Relaxed surfaces of CoGeMg (P4/nmm)

Miller indices refer to the conventional cell with roughly a = 3.9 Å, c = 6.1 Å. A slab's termination, or an adsorbate's site, needn't be the most stable one. Unless it was free, the lattice is the bulk crystal's, which may come from another functional.

A (001) slab (4 Co, 4 Ge and 4 Mg atoms), relaxed in r2SCAN:
12
Lattice="3.8571 0 0 0 3.8571 0 0 0 24.3272" pbc="T T F"
Mg 2.893 2.893 7.252
Ge 0.964 0.964 7.7
Co 2.893 0.964 9.113
Co 0.964 2.893 9.113
Ge 2.893 2.893 10.487
Mg 0.964 0.964 11.053
Mg 2.893 2.893 13.275
Ge 0.964 0.964 13.841
Co 2.893 0.964 15.214
Co 0.964 2.893 15.214
Ge 2.893 2.893 16.627
Mg 0.964 0.964 17.076

A (001) slab with C added as an adsorbate (1 C, 8 Co, 8 Ge and 8 Mg atoms, net moment 0.1 μB), relaxed in r2SCAN with the first 14 atoms held:
25
Lattice="3.8571 3.8571 0 -3.8571 3.8571 0 0 0 24.3272" pbc="T T F"
Mg -0.964 2.893 6.002
Mg 2.893 2.893 6.002
Ge 0.964 0.964 6.45
Ge 0.964 4.821 6.45
Co -0.964 0.964 7.863
Co -2.893 2.893 7.863
Co 0.964 2.893 7.863
Co -0.964 4.821 7.863
Ge -0.964 2.893 9.237
Ge 2.893 2.893 9.237
Mg 0.964 0.964 9.803
Mg 0.964 4.821 9.803
Mg -0.964 2.893 12.025
Mg 2.893 2.893 12.025
Ge 0.932 0.964 12.59
Ge 0.996 4.821 12.59
Co -2.893 2.893 13.944
Co 0.964 2.893 13.944
Co -0.964 4.821 13.858
Co -0.964 0.964 14.042
Ge -0.964 3.023 15.305
Ge -0.964 6.62 15.305
Mg 0.833 0.964 15.894
Mg 1.096 4.821 15.894
C -0.964 4.821 16.287

A (001) slab with CH3 added as an adsorbate (1 C, 8 Co, 8 Ge, 3 H and 8 Mg atoms), relaxed in r2SCAN with the first 14 atoms held:
28
Lattice="3.8571 3.8571 0 -3.8571 3.8571 0 0 0 24.3272" pbc="T T F"
Mg -0.964 2.893 6.002
Mg 2.893 2.893 6.002
Ge 0.964 0.964 6.45
Ge 0.964 4.821 6.45
Co -0.964 0.964 7.863
Co -2.893 2.893 7.863
Co 0.964 2.893 7.863
Co -0.964 4.821 7.863
Ge -0.964 2.893 9.237
Ge 2.893 2.893 9.237
Mg 0.964 0.964 9.803
Mg 0.964 4.821 9.803
Mg -0.964 2.893 12.025
Mg 2.893 2.893 12.025
Ge 0.964 0.964 12.585
Ge 0.964 4.821 12.589
Co 0.964 2.903 13.957
Co -0.953 4.822 13.957
Co 2.882 4.822 13.957
Co 0.964 6.738 13.957
Ge -0.965 2.894 15.277
Ge 2.893 2.894 15.277
Mg 0.964 0.964 15.799
Mg 0.964 4.82 16.122
C 0.964 4.764 18.243
H 0.964 3.738 18.624
H 0.085 5.263 18.66
H 1.844 5.263 18.66
